Relaxed structures: amorphous SiO2/HfO2 with an oxide layer of 75% Ag and 25% Eu

Each slab has the added oxide between SiO2 below and HfO2 above. Learned potentials melted, quenched and relaxed it. DFT then relaxed only its middle, for up to 12 steps.

A slab (Ag6Eu2Hf24O102Si24), relaxed in r2SCAN:
158
Lattice="10.5 0 0 0 10.5 0 0 0 28" pbc="T T F"
O 8.869 8.301 5.099
O 10.175 5.834 5.22
O 6.502 7.397 5.346
O 6.655 10.052 5.349
O 0.759 0.532 5.356
O 0.396 3.266 5.402
O 6.299 2.237 5.485
O 8.28 4 5.5
O 0.887 8.255 5.661
Si 7.415 8.677 5.743
Si 10.03 7.358 5.787
Si 9.808 4.388 5.895
O 5.803 4.938 5.898
Si 6.811 3.659 6.092
Si 0.844 1.93 6.207
Si 6.358 0.833 6.33
Si 0.954 9.727 6.342
Si 6.037 6.415 6.541
O 2.39 1.992 6.77
O 4.859 0.7 7.046
O 2.43 9.941 7.01
O 7.738 0.859 7.229
O 4.779 7.23 7.183
O 9.678 7.114 7.35
O 10.222 1.77 7.406
O 7.6 8.695 7.386
O 10.159 9.803 7.364
Si 3.263 0.778 7.48
O 9.866 4.404 7.509
O 6.827 3.411 7.688
O 7.197 6.24 7.7
Si 9.21 0.554 7.876
Si 8.287 7.394 8.118
O 2.878 5.903 8.25
O 4.265 3.652 8.507
Si 3.914 7.117 8.526
Si 0.031 4.287 8.95
Si 5.817 3.372 8.962
O 1.568 3.735 8.97
O 2.985 8.373 9.033
O 3.47 0.792 9.106
Si 2.994 4.494 9.084
O 9.088 0.485 9.479
O 0.102 5.772 9.531
O 5.83 1.888 9.63
O 8.662 7.601 9.661
O 4.896 6.791 9.816
O 9.547 3.486 9.939
O 1.096 10.261 9.852
O 6.111 4.489 10.094
Si 1.969 8.921 10.168
Si 4.586 1.062 10.278
Si 9.992 6.967 10.371
Si 10.234 0.256 10.633
O 3.466 4.824 10.611
O 0.801 7.865 10.589
Si 4.98 5.458 10.809
O 5.178 10.277 11.112
O 0.031 1.655 11.416
O 3.79 1.916 11.431
Si 9.743 3.062 11.492
O 2.673 9.129 11.608
O 9.71 9.692 11.705
O 9.421 6.464 11.798
Ag 7.444 9.983 11.807
O 8.298 2.988 12.188
O 0.159 4.155 12.309
O 5.362 5.622 12.348
Hf 4.184 9.614 12.838
O 5.925 2.148 12.872
Ag 7.295 6.635 12.889
Si 4.303 2.172 12.965
Si 10.286 5.631 12.954
Eu 0.761 8.793 13.238
O 0.997 6.559 13.359
Si 7.421 2.43 13.455
O 3.72 3.464 13.675
O 3.883 0.823 13.836
O 5.512 8.723 13.899
O 8.128 1.077 13.964
O 9.199 5.466 14.123
O 1.075 0.459 14.294
O 2.924 8.915 14.34
Ag 1.495 2.891 14.371
Ag 7.552 8.847 14.427
O 7.18 3.634 14.547
Hf 5.143 4.87 14.482
O 3.589 6.161 14.578
O 9.604 9.129 14.588
O 6.074 6.505 15.153
Hf 9.666 0.514 15.276
O 9.822 2.583 15.46
Ag 1.793 5.552 15.453
Hf 4.447 7.669 15.46
Hf 2.611 0.109 15.67
Hf 8.918 4.303 15.679
O 4.693 4.248 16.26
O 0.141 5.066 16.616
O 8.281 0.055 16.689
O 3.912 9.336 16.726
O 0.856 0.093 16.775
O 3.371 1.512 16.82
O 7.857 4.913 17.205
O 4.166 6.743 17.308
Hf 4.482 4.851 18.077
O 0.576 2.761 18.247
O 9.037 7.987 18.166
O 6.557 8.068 18.255
Hf 7.964 9.6 18.323
Hf 0.71 4.659 18.438
Hf 4.395 1.264 18.507
Hf 7.857 6.439 18.542
Hf 0.796 0.887 18.583
O 5.161 2.989 18.589
Ag 7.531 3.029 18.747
Eu 4.484 8.368 18.74
O 5.925 0.021 19.003
O 2.613 5.033 18.988
O 2.654 0.219 19.14
O 6.047 5.545 19.146
O 9.556 0.146 19.159
O 9.528 5.338 19.206
O 0.805 1.511 20.75
O 4.308 1.507 20.749
O 7.813 1.51 20.753
O 0.808 6.762 20.762
O 4.31 6.757 20.759
O 7.816 6.759 20.757
O 4.308 4.23 20.947
O 0.812 9.482 20.95
O 4.313 9.48 20.944
O 7.816 9.482 20.947
O 0.812 4.235 20.958
O 7.813 4.233 20.953
Hf 2.563 0.097 21.229
Hf 6.064 0.098 21.233
Hf 9.564 0.101 21.236
Hf 2.561 5.349 21.245
Hf 6.061 5.348 21.239
Hf 9.562 5.351 21.246
Hf 0.81 2.759 22.34
Hf 4.309 2.759 22.335
Hf 7.811 2.762 22.34
Hf 0.813 8.015 22.345
Hf 4.314 8.013 22.339
Hf 7.815 8.014 22.34
O 2.558 1.466 22.701
O 6.06 1.466 22.706
O 9.56 1.469 22.71
O 2.563 6.72 22.716
O 6.066 6.718 22.71
O 9.562 6.721 22.72
O 2.562 3.908 22.772
O 6.057 3.908 22.762
O 9.56 3.91 22.772
O 2.566 9.163 22.763
O 6.064 9.16 22.761
O 9.564 9.165 22.767

A slab (Ag6Eu2Hf24O102Si24), relaxed in r2SCAN:
158
Lattice="10.5 0 0 0 10.5 0 0 0 29" pbc="T T F"
O 4.819 0.511 5.423
O 2.461 5.691 5.587
O 5.513 8.206 5.575
O 7.657 6.452 5.728
O 1.726 8.403 5.69
O 7.354 10.024 5.691
O 10.147 10.12 5.663
O 2.208 0.648 5.751
O 3.628 3.132 5.777
O 5.112 5.533 5.764
O 10.402 6.494 5.957
Si 5.764 9.775 6.019
Si 3.611 1.467 6.1
Si 3.704 4.766 6.19
Si 6.106 6.777 6.167
Si 1.471 6.856 6.225
Si 1.202 9.896 6.17
Si 8.765 9.824 6.508
Si 8.962 6.721 6.699
O 8.879 8.307 7.104
O 5.441 9.821 7.626
O 8.666 0.412 7.698
O 3.866 1.414 7.7
O 8.414 3.063 7.845
O 3.632 4.993 7.81
O 1.766 6.825 7.834
O 6.324 6.992 7.772
O 1.096 9.805 7.774
O 8.94 5.704 7.979
Si 5.03 0.634 8.517
Si 7.987 1.631 8.494
O 6.371 1.542 8.567
Si 3.048 6.274 8.655
Si 8.961 4.293 8.775
O 4.09 7.516 8.853
O 0.04 3.918 9.136
Si 5.658 7.519 9.142
O 0.881 1.425 9.232
Si 0.912 10.313 9.29
O 2.768 3.079 9.599
Si 1.148 2.9 9.817
O 4.441 0.966 10.034
O 8.511 1.48 10.018
O 5.986 8.878 10.021
O 8.004 4.252 10.105
O 2.729 5.673 10.102
O 10.067 9.909 10.091
O 5.989 6.327 10.162
O 2.079 9.605 10.155
O 5.415 3.471 10.33
Si 4.081 2.542 10.444
Si 9.074 0.319 11.01
Si 6.839 3.72 11.156
O 7.955 9.724 11.428
O 0.998 2.909 11.457
Si 2.742 6.129 11.644
Si 2.07 8.955 11.647
Si 6.507 9.119 11.566
O 1.741 7.37 11.696
Si 5.824 6.326 11.759
O 3.565 2.686 11.996
O 3.635 8.998 12.084
O 7.105 2.548 12.193
O 6.595 5.009 12.203
O 4.265 6.342 12.19
O 6.527 7.675 12.347
O 9.573 0.943 12.399
Si 2.166 3.364 12.522
O 2.17 4.971 12.58
O 5.748 10.096 12.65
O 1.16 9.663 12.71
Si 4.309 9.702 13.35
Ag 7.739 0.86 13.678
Eu 0.799 0.887 13.862
O 3.42 0.372 14.019
O 1.838 2.849 13.997
Ag 6.439 3.335 14.12
O 4.471 8.758 14.711
Ag 3.783 3.089 15.221
Ag 5.005 6.56 15.157
Ag 6.896 8.849 15.192
O 6.82 0.556 15.667
O 5.621 4.438 15.743
O 1.472 0.456 15.922
Ag 8.686 1.547 16.027
Hf 3.423 10.258 16.019
O 4.398 1.302 16.64
O 9.984 2.409 17.397
O 4.858 9.385 17.448
Hf 6.153 0.675 17.621
O 7.37 6.173 17.644
O 2.164 6.259 17.619
O 10.076 6.276 17.59
O 2.313 9.422 17.637
O 2.111 2.451 17.694
O 7.028 2.61 17.696
Eu 0.82 4.346 17.729
Hf 6.142 4.517 17.682
O 4.874 6.233 17.651
O 7.381 9.406 17.697
O 10.217 9.517 17.672
Hf 0.809 0.809 17.88
Hf 0.781 7.808 18.107
Hf 6.087 7.797 18.147
O 4.548 4.063 18.821
Hf 8.591 2.559 19.137
Hf 3.435 6.037 19.111
O 4.625 0.841 19.18
Hf 3.383 2.475 19.191
Hf 8.75 6.053 19.165
Hf 3.555 9.554 19.23
Hf 8.774 9.593 19.191
O 9.754 4.251 19.272
O 9.823 0.871 19.363
O 7.32 0.761 19.521
O 4.631 7.843 19.536
O 2.058 0.704 19.597
O 2.153 4.345 19.618
O 7.28 4.374 19.58
O 9.872 7.825 19.551
O 2.103 7.808 19.659
O 7.359 7.786 19.687
O 3.227 2.549 21.263
O 8.48 2.549 21.281
O 3.223 6.047 21.262
O 8.475 6.052 21.28
O 3.228 9.562 21.264
O 8.484 9.559 21.281
O 0.697 2.549 21.467
O 5.954 2.551 21.473
O 0.695 6.048 21.464
O 5.949 6.053 21.467
O 0.7 9.551 21.469
O 5.955 9.554 21.472
Hf 1.815 0.801 21.749
Hf 1.811 4.299 21.747
Hf 1.81 7.8 21.745
Hf 7.069 0.802 21.766
Hf 7.065 4.301 21.763
Hf 7.064 7.802 21.764
Hf 9.732 2.546 22.864
Hf 4.474 2.55 22.854
Hf 9.729 6.047 22.863
Hf 4.473 6.05 22.851
Hf 9.734 9.549 22.864
Hf 4.477 9.554 22.852
O 3.184 0.806 23.224
O 8.438 0.801 23.242
O 3.18 4.302 23.22
O 8.434 4.3 23.237
O 3.181 7.803 23.214
O 8.434 7.801 23.237
O 0.381 0.798 23.284
O 5.624 0.801 23.286
O 0.377 4.298 23.281
O 5.62 4.304 23.281
O 0.377 7.795 23.279
O 5.619 7.801 23.282

A slab (Ag6Eu2Hf24O102Si24), relaxed in r2SCAN:
158
Lattice="10.5 0 0 0 10.5 0 0 0 29" pbc="T T F"
O 9.397 2.346 5.405
O 0.727 4.237 5.438
O 8.346 4.826 5.412
Si 9.644 3.925 5.807
O 1.41 1.772 5.874
O 10.32 10.194 5.896
O 6.551 6.678 6.018
O 3.377 3.662 6.082
Si 10.37 1.303 6.191
Si 1.814 3.294 6.285
O 2.364 9.515 6.399
Si 7.235 5.285 6.528
O 4.699 8.564 6.624
O 6.019 4.172 6.673
O 4.219 6.012 6.943
Si 0.819 9.331 6.85
Si 5.361 7.169 7.01
Si 4.443 4.417 7.066
O 0.429 7.787 7.179
O 9.6 4.135 7.393
Si 3.451 9.07 7.528
O 9.992 1.498 7.772
O 1.483 3.366 7.883
O 7.773 5.666 8.038
O 2.749 7.837 8.366
O 0.869 9.965 8.35
Si 0.24 4.218 8.512
Si 1.226 7.245 8.527
O 5.928 7.349 8.538
O 4.053 10.207 8.531
O 4.112 3.984 8.591
O 0.948 5.666 8.623
Si 10.428 0.563 9.026
Si 7.146 6.446 9.272
O 7.626 2.453 9.732
O 9.014 0.225 9.78
O 9.821 3.952 9.828
O 0.443 7.834 9.821
O 6.253 0.245 9.985
Si 4.726 10.214 10.013
Si 3.797 4.51 10.129
O 8.061 7.525 10.096
O 7.174 5.064 10.191
O 0.969 1.033 10.28
Si 7.655 0.966 10.397
Si 8.229 3.823 10.372
O 4.114 6.11 10.418
O 2.212 4.366 10.588
O 4.704 8.726 10.635
O 3.697 0.685 10.844
O 4.615 3.617 11.224
O 2.074 9.239 11.198
Si 2.16 0.358 11.262
Si 0.985 8.062 11.311
Si 4.675 7.305 11.402
O 6.223 6.84 11.657
Si 7.623 7.622 11.663
O 1.568 6.666 11.812
Ag 10.407 2.469 11.892
O 8.415 3.637 11.938
O 7.796 1.057 12.02
Si 1.756 5.066 12.04
O 7.365 9.029 12.323
O 10.368 8.649 12.354
O 8.669 6.8 12.674
O 1.974 0.773 12.823
Si 4.426 3.935 12.831
O 0.548 4.386 12.811
O 4.147 7.499 12.914
O 3.092 4.885 12.958
O 5.615 4.901 13.342
Si 9.696 7.771 13.568
Eu 7.85 4.724 13.712
Hf 7.614 10.465 13.656
O 4.22 2.674 13.81
Ag 0.221 0.669 13.916
Ag 3.409 9.724 13.969
Ag 1.832 3.05 14.355
O 0.331 7.012 14.377
Hf 5.125 6.685 14.573
O 8.835 8.74 14.553
O 6.052 0.303 14.786
O 8.955 0.612 14.997
O 6.988 6.453 15.023
O 9.266 5.043 15.462
O 4.698 8.464 15.507
O 6.965 3.788 15.618
O 4.242 5.295 15.617
Eu 5.112 2.697 15.873
Ag 1.806 0.75 16.131
O 1.724 4.628 16.12
Hf 0.287 6.008 16.093
Hf 9.157 9.565 16.507
Hf 5.515 9.955 16.584
Si 3.194 4.965 16.823
Hf 7.68 5.191 16.829
O 3.805 0.697 16.917
O 10.328 7.936 16.897
O 10.367 0.593 17.148
O 7.308 9.193 17.217
O 6.348 1.311 17.346
O 3.813 3.637 17.479
O 2.895 6.393 17.566
O 6.536 6.592 17.604
O 9.727 5.7 17.872
O 7.342 3.934 18.351
O 4.817 9.23 18.511
O 2.152 9.383 18.745
O 9.429 9.348 18.784
Hf 3.337 0.49 18.869
Hf 6.731 2.248 19.015
Hf 10.101 7.453 18.961
Hf 6.541 7.875 18.982
Hf 10.26 0.574 19.086
Hf 3.167 7.686 19.054
Ag 9.8 4.062 19.372
O 1.563 1.335 19.544
O 4.93 1.445 19.638
O 8.519 1.456 19.551
O 1.384 6.867 19.653
O 4.933 6.898 19.669
O 8.306 7.007 19.654
O 3.192 2.85 21.234
O 6.692 2.852 21.235
O 10.186 2.854 21.236
O 3.191 8.102 21.246
O 6.693 8.104 21.247
O 10.184 8.105 21.248
O 3.193 0.323 21.431
O 6.694 0.324 21.435
O 10.193 0.325 21.435
O 3.194 5.576 21.438
O 6.695 5.577 21.439
O 10.194 5.578 21.442
Hf 1.443 1.439 21.717
Hf 4.945 1.438 21.717
Hf 8.443 1.442 21.72
Hf 1.444 6.691 21.731
Hf 4.946 6.69 21.731
Hf 8.443 6.694 21.735
Hf 3.194 4.101 22.82
Hf 6.695 4.101 22.823
Hf 10.194 4.102 22.823
Hf 3.193 9.357 22.826
Hf 6.694 9.356 22.829
Hf 10.192 9.358 22.83
O 1.445 0.004 23.248
O 4.942 0.004 23.249
O 1.443 2.808 23.188
O 4.943 2.807 23.189
O 8.442 2.809 23.195
O 1.441 8.062 23.201
O 4.942 8.061 23.203
O 8.441 8.062 23.209
O 8.444 0.005 23.251
O 1.447 5.249 23.254
O 4.944 5.248 23.253
O 8.445 5.25 23.255

A slab (Ag6Eu2Hf24O102Si24), relaxed in r2SCAN:
158
Lattice="10.5 0 0 0 10.5 0 0 0 29" pbc="T T F"
O 9.19 0.723 5.449
O 6.332 1.3 5.428
O 3.861 0.31 5.592
O 1.359 10.039 5.675
O 3.289 8.157 5.855
O 3.444 5.372 6.008
Si 7.74 1.018 6.202
Si 2.856 9.693 6.237
Si 10.483 0.13 6.32
Si 4.929 1.329 6.282
O 4.402 2.863 6.362
Si 3.821 6.833 6.634
O 5.456 6.79 6.651
O 7.414 4.981 6.921
O 1.947 3.514 7.007
Si 3.469 4.04 6.957
O 8.003 7.577 7.017
O 7.447 10.14 6.984
O 0.426 1.409 7.19
O 7.867 2.301 7.189
O 9.841 3.925 7.155
O 9.927 9.384 7.193
Si 6.879 6.454 7.346
Si 0.567 2.962 7.581
Si 8.284 3.799 7.617
Si 8.409 9.022 7.622
O 5.157 0.792 7.815
O 3.045 9.826 7.868
O 3.082 6.84 8.112
O 3.98 4.497 8.462
O 5.314 8.679 8.636
Si 4.472 10.071 8.641
O 6.716 6.516 8.965
O 0.556 2.949 9.199
O 8.104 3.951 9.209
O 8.279 9.181 9.214
Si 3.495 5.819 9.294
Si 5.765 7.562 9.752
Si 9.68 3.749 9.928
O 10.201 5.263 10.207
O 4.251 10.371 10.201
O 2.332 5.339 10.259
O 4.54 6.609 10.258
Si 7.994 9.031 10.804
O 6.547 8.249 10.97
O 3.306 2.182 11.066
Si 1.015 5.498 11.136
O 9.104 7.968 11.33
O 9.431 3.085 11.398
Ag 4.774 3.551 11.437
Si 3.734 0.719 11.493
Ag 7.131 2.006 11.63
O 8.001 10.426 11.569
O 1.021 6.981 11.772
O 1.066 4.309 12.262
O 2.608 10.348 12.304
Si 10.295 7.886 12.416
O 0.668 1.531 12.468
O 5.007 0.678 12.596
Si 0.1 3.011 12.579
O 6.418 4.245 12.591
O 0.251 9.395 12.723
Ag 8.109 5.777 13.034
Si 1.223 0.135 13.089
Ag 2.963 6.107 13.632
Ag 8.127 0.054 13.664
O 9.779 7.088 13.702
Si 4.833 1.19 14.125
O 10.008 3.248 14.053
Si 6.018 3.924 14.131
O 3.377 1.8 14.423
O 6.03 2.283 14.459
O 4.548 4.454 14.61
O 1.196 0.254 14.71
O 2.229 7.929 14.841
O 7.167 4.557 15.033
O 5.064 0.147 15.364
Si 10.461 3.499 15.614
O 5.596 7.727 15.569
O 8.104 0.334 15.746
O 1.572 3.438 15.762
Eu 0.235 7.169 15.772
Hf 2.628 0.743 16.044
O 9.932 4.981 16.032
O 8.271 6.988 16.109
Hf 3.408 4.045 16.239
Hf 3.687 7.734 16.166
O 2.903 5.906 16.336
O 9.595 2.508 16.544
Si 6.826 7.55 16.603
Hf 6.452 0.945 16.697
Hf 8.005 4.995 16.746
O 10.475 9.11 16.932
Hf 9.738 0.482 16.983
O 3.846 2.089 17.022
O 3.185 9.57 17.047
O 6.86 2.833 17.221
O 1.162 1.264 17.294
O 6.466 6.229 17.546
O 7.063 8.925 17.462
O 0.552 6.801 18.016
O 4.113 4.26 18.158
O 4.143 7.555 18.163
O 8.008 0.77 18.287
O 5.412 0.501 18.524
O 8.255 4.592 18.651
Hf 0.455 8.509 18.873
O 10.288 0.05 19.007
Hf 4.144 2.306 19.036
Hf 3.973 9.43 18.992
Hf 7.754 2.772 19.064
O 2.844 0.65 19.302
Hf 0.983 1.61 19.338
Ag 0.19 5.054 19.269
Eu 5.031 5.907 19.251
Hf 7.54 9.515 19.287
O 9.702 2.746 19.727
O 9.11 8.375 19.723
O 2.365 3.078 19.769
O 5.896 3.129 19.81
O 2.288 8.583 19.771
O 5.843 8.622 19.826
O 0.665 1.695 21.398
O 4.161 1.696 21.399
O 7.664 1.695 21.399
O 0.665 6.946 21.402
O 4.162 6.945 21.403
O 7.661 6.947 21.403
O 0.662 4.217 21.591
O 4.163 4.218 21.595
O 7.663 4.218 21.593
O 0.662 9.467 21.593
O 4.166 9.47 21.592
O 7.662 9.467 21.596
Hf 2.412 3.099 21.883
Hf 5.912 3.1 21.884
Hf 9.413 3.099 21.883
Hf 2.414 8.35 21.886
Hf 5.911 8.348 21.889
Hf 9.413 8.349 21.887
Hf 0.663 0.434 22.979
Hf 4.164 0.434 22.981
Hf 7.663 0.433 22.982
Hf 0.663 5.683 22.981
Hf 4.162 5.683 22.984
Hf 7.663 5.683 22.982
O 2.411 1.723 23.356
O 5.914 1.718 23.351
O 9.412 1.719 23.352
O 2.41 4.532 23.41
O 5.914 4.528 23.413
O 9.413 4.53 23.41
O 2.413 6.974 23.359
O 5.91 6.969 23.358
O 9.413 6.97 23.356
O 2.414 9.784 23.409
O 5.912 9.777 23.418
O 9.414 9.78 23.414

A slab (Ag6Eu2Hf24O102Si24), relaxed in r2SCAN:
158
Lattice="10.5 0 0 0 10.5 0 0 0 29" pbc="T T F"
O 3.067 4.83 5.499
O 5.625 4.54 5.619
O 4.667 7.1 5.567
O 2.52 8.545 5.694
O 5.421 1.825 5.88
O 1.335 2.779 5.909
Si 4.436 5.567 6.013
O 0.04 7.7 6.029
O 4.965 9.688 6.012
O 0.708 10.421 5.951
O 9.241 5.176 6.139
Si 4.02 8.399 6.303
O 3.071 0.876 6.4
O 7.597 3.036 6.378
Si 1.106 8.886 6.412
Si 1.522 1.25 6.514
Si 5.995 3.208 6.484
Si 2.011 4.146 6.541
Si 4.64 0.647 6.645
Si 10.241 6.297 6.807
O 1.077 5.396 6.995
Si 8.636 4.002 7.109
O 4.352 5.691 7.634
O 9.753 3.099 7.85
O 2.792 3.655 7.894
O 3.855 8.33 7.933
O 5.402 3.393 8.008
O 1.316 8.785 8.038
O 1.115 1.322 8.059
O 5.012 0.699 8.23
O 9.558 6.74 8.226
O 7.817 4.798 8.265
Si 4.153 4.334 8.493
Ag 6.293 8.468 8.62
O 8.225 9.329 8.589
Si 10.461 2.067 8.868
Si 2.661 8.774 8.955
Si 8.626 5.834 9.195
O 9.321 1.085 9.457
O 3.184 10.156 9.624
Si 4.603 0.453 9.794
Si 8.95 10.007 9.81
O 4.073 4.702 10.038
O 7.433 6.653 10.001
O 0.584 2.883 10.114
O 10.44 9.433 10.175
O 2.148 7.934 10.265
O 4.501 1.867 10.568
O 9.1 5.108 10.618
O 5.616 10.08 10.716
Ag 1.378 5.675 10.782
O 6.541 4.422 11.198
Si 0.889 8.637 11.183
O 8.108 9.797 11.235
Si 7.653 5.595 11.275
Si 4.961 4.779 11.395
Si 0.868 2.587 11.682
O 2.37 2.108 11.846
O 0.122 7.402 11.837
O 4.938 6.321 11.883
Si 6.676 9.895 11.996
Si 3.937 2.169 12.093
O 0.763 4.085 12.325
O 1.494 9.671 12.28
O 0.007 1.424 12.398
O 4.322 3.743 12.434
O 7.505 6.424 12.66
O 6.112 8.521 12.757
Si 5.927 6.96 13.028
O 6.817 0.396 13.228
O 4.426 1.215 13.239
Si 0.746 0.22 13.302
Si 0.348 4.58 13.845
Eu 9.628 7.204 13.794
O 9.251 4.883 13.919
O 10.045 9.854 14.019
O 1.035 6.003 14.18
O 1.728 0.859 14.384
O 5.506 6.285 14.414
O 6.548 3.149 14.542
Hf 5.81 1.357 14.706
O 0.588 3.327 14.798
O 4.026 2.91 15.329
Hf 5.317 4.518 15.452
Eu 8.759 3.292 15.637
O 7.809 1.074 15.748
Hf 2.128 2.314 15.768
O 9.334 8.022 15.783
Hf 9.41 10.278 15.923
Ag 2.096 6.01 16.168
O 10.348 1.405 16.537
O 5.396 0.657 16.644
O 6.933 4.605 16.567
O 1.814 3.835 17.1
O 4.34 5.054 17.136
O 2.417 0.994 17.211
O 9.454 4.704 17.185
Ag 4.271 7.067 17.517
O 0.171 9.527 17.51
O 8.135 9.615 17.451
Hf 9.527 7.862 17.7
Hf 7.021 0.678 17.811
O 4.038 8.951 18.035
O 0.559 6.685 18.151
O 7.742 2.572 18.349
Hf 7.702 5.043 18.344
Hf 3.974 0.363 18.411
Hf 0.726 0.724 18.43
O 7.902 6.967 18.414
Hf 0.636 4.625 18.477
O 4.402 2.352 18.632
O 0.202 2.629 18.893
Hf 4.17 4.169 19.02
Ag 2.185 7.944 19.349
O 5.92 0.13 19.37
Ag 6.142 8.153 19.354
O 5.977 4.95 19.519
O 2.306 0.125 19.577
O 9.404 0.548 19.569
O 2.407 4.984 19.569
O 9.293 4.647 19.651
Hf 8.959 2.496 19.853
O 0.678 3.737 21.23
O 4.175 3.735 21.231
O 7.675 3.736 21.23
O 0.676 8.987 21.228
O 4.175 8.985 21.229
O 7.676 8.986 21.227
O 0.678 1.014 21.423
O 4.177 1.013 21.424
O 7.676 1.013 21.422
O 0.677 6.263 21.424
O 4.176 6.262 21.426
O 7.678 6.262 21.422
Hf 2.426 5.149 21.715
Hf 5.926 5.149 21.715
Hf 9.427 5.149 21.714
Hf 2.426 10.4 21.713
Hf 5.926 10.4 21.712
Hf 9.427 10.4 21.711
Hf 0.677 2.485 22.812
Hf 4.177 2.485 22.814
Hf 7.677 2.485 22.813
Hf 0.677 7.736 22.813
Hf 4.178 7.735 22.814
Hf 7.677 7.735 22.81
O 2.428 1.338 23.237
O 5.927 1.339 23.237
O 9.426 1.338 23.236
O 2.424 3.78 23.19
O 5.926 3.781 23.189
O 9.426 3.778 23.186
O 2.427 6.589 23.239
O 5.928 6.59 23.236
O 9.427 6.588 23.238
O 2.424 9.03 23.187
O 5.927 9.031 23.186
O 9.425 9.029 23.184

A slab (Ag6Eu2Hf24O102Si24), relaxed in r2SCAN:
158
Lattice="10.5 0 0 0 10.5 0 0 0 29" pbc="T T F"
O 4.816 9.271 5.353
O 5.303 1.534 5.479
O 2.946 6.941 5.576
O 7.318 10.379 5.564
O 1.127 8.597 5.667
O 5.71 4.229 5.78
Si 5.718 0.02 5.926
O 1.994 0.681 5.996
O 0.053 6.23 6.143
O 5.503 6.865 6.061
Si 4.252 7.87 6.069
O 3.381 3.003 6.327
O 7.854 5.862 6.279
Si 1.434 7.113 6.262
O 9.991 10.393 6.27
O 0.699 2.908 6.436
Si 5.011 2.874 6.361
Si 1.025 9.971 6.495
Si 8.499 0.38 6.576
O 8.59 2.023 6.554
Si 6.28 5.552 6.567
Si 2.096 2.129 6.752
Si 9.253 5.872 7.111
Si 9.8 2.844 7.283
O 5.594 0.103 7.55
O 3.852 8.416 7.535
O 9.397 4.352 7.65
O 5.571 2.79 7.906
O 1.685 7.072 7.881
O 1.512 9.627 8.025
O 8.112 10.235 8.019
O 6.005 5.307 8.168
O 2.183 1.842 8.357
O 9.069 6.907 8.374
Si 2.499 8.381 8.417
O 10.091 1.973 8.62
Si 6.66 10.375 8.731
Si 5.738 3.947 9.044
O 6.47 8.815 9.287
Si 0.978 2.162 9.451
Si 9.539 7.149 9.938
O 6.07 0.737 9.957
O 6.895 3.401 10.05
O 4.557 4.452 10.023
O 2.624 8.413 10.034
O 1.269 3.655 10.052
O 0.029 8.405 10.29
Ag 3.976 1.871 10.415
O 10.336 5.851 10.445
O 0.825 1.114 10.631
O 9.355 3.471 10.634
Si 6.704 8.065 10.705
O 8.18 7.404 10.776
Si 0.135 4.375 11.01
O 5.69 6.818 10.987
Si 7.991 2.872 11.16
Si 1.409 8.533 11.16
O 8.067 1.226 11.313
Si 4.771 5.494 11.306
Si 6.63 0.465 11.504
O 3.283 5.974 11.622
O 6.658 9.352 11.77
Si 1.421 0.962 12.142
O 1.664 9.844 12.09
O 2.764 1.863 12.251
O 1.401 7.411 12.334
O 5.692 1.349 12.442
O 5.261 4.587 12.538
O 0.359 4.309 12.599
O 7.729 3.393 12.664
Si 2.731 6.697 12.973
O 0.553 1.476 13.392
Hf 5.785 3.009 13.596
O 3.777 7.775 13.567
Eu 2.09 3.271 13.976
O 2.357 5.56 14.048
Eu 9.225 4.213 14.302
Ag 3.018 9.636 14.412
O 4.186 2.851 14.77
Ag 9.72 0.361 14.902
O 8.657 6.255 14.923
Ag 10.157 7.717 14.938
O 6.326 1.353 15.131
O 7.006 3.791 15.066
Ag 5.179 7.914 15.167
O 0.611 3.707 15.641
O 0.744 9.316 15.591
O 8.885 2.301 15.89
Si 7.283 2.396 15.908
O 2.862 0.696 16.008
Ag 2.463 6.208 16.004
Hf 4.593 1.593 16.475
O 6.696 8.173 16.625
Hf 7.999 6.639 16.758
Hf 1.471 10.275 17.063
O 6.489 2.569 17.332
O 8.876 4.713 17.28
Hf 10.356 3.194 17.404
O 8.322 -0.001 17.57
O 5.213 0.102 17.637
O 3.726 2.935 17.62
O 6.409 5.617 17.721
O 0.33 1.244 17.802
O 9.374 7.58 17.758
O 2.791 6.168 18.035
Hf 6.741 9.53 18.17
O 2.279 9.053 18.304
Hf 7.451 3.966 18.427
Hf 2.93 4.302 18.678
O 1.044 3.898 18.805
O 8.899 2.666 18.908
Hf 9.214 0.702 19.204
O 7.346 7.767 19.369
Hf 5.834 6.478 19.538
Hf 2.514 7.553 19.462
O 4.479 7.893 19.604
Hf 9.499 7.872 19.713
O 10.473 9.703 19.74
O 0.639 6.902 19.785
O 4.261 4.982 19.959
O 7.364 5.02 20.036
O 7.593 10.281 19.953
O 2.316 1.06 21.565
O 5.812 1.056 21.566
O 9.317 1.055 21.571
O 2.318 6.31 21.573
O 5.814 6.306 21.575
O 9.313 6.306 21.575
O 2.311 3.783 21.767
O 5.812 3.782 21.767
O 9.317 3.779 21.766
O 2.312 9.034 21.77
O 5.815 9.029 21.765
O 9.314 9.03 21.762
Hf 0.564 4.894 22.06
Hf 4.063 4.896 22.06
Hf 7.566 4.896 22.058
Hf 0.563 10.146 22.052
Hf 4.065 10.144 22.053
Hf 7.563 10.145 22.052
Hf 2.313 2.307 23.152
Hf 5.812 2.308 23.15
Hf 9.314 2.309 23.153
Hf 2.313 7.56 23.157
Hf 5.815 7.557 23.157
Hf 9.314 7.562 23.154
O 0.571 1.014 23.525
O 4.065 1.014 23.524
O 7.557 1.017 23.522
O 0.57 6.266 23.529
O 4.064 6.263 23.535
O 7.566 6.266 23.53
O 0.562 3.454 23.585
O 4.06 3.454 23.581
O 7.565 3.456 23.578
O 0.559 8.707 23.579
O 4.065 8.703 23.578
O 7.565 8.707 23.578
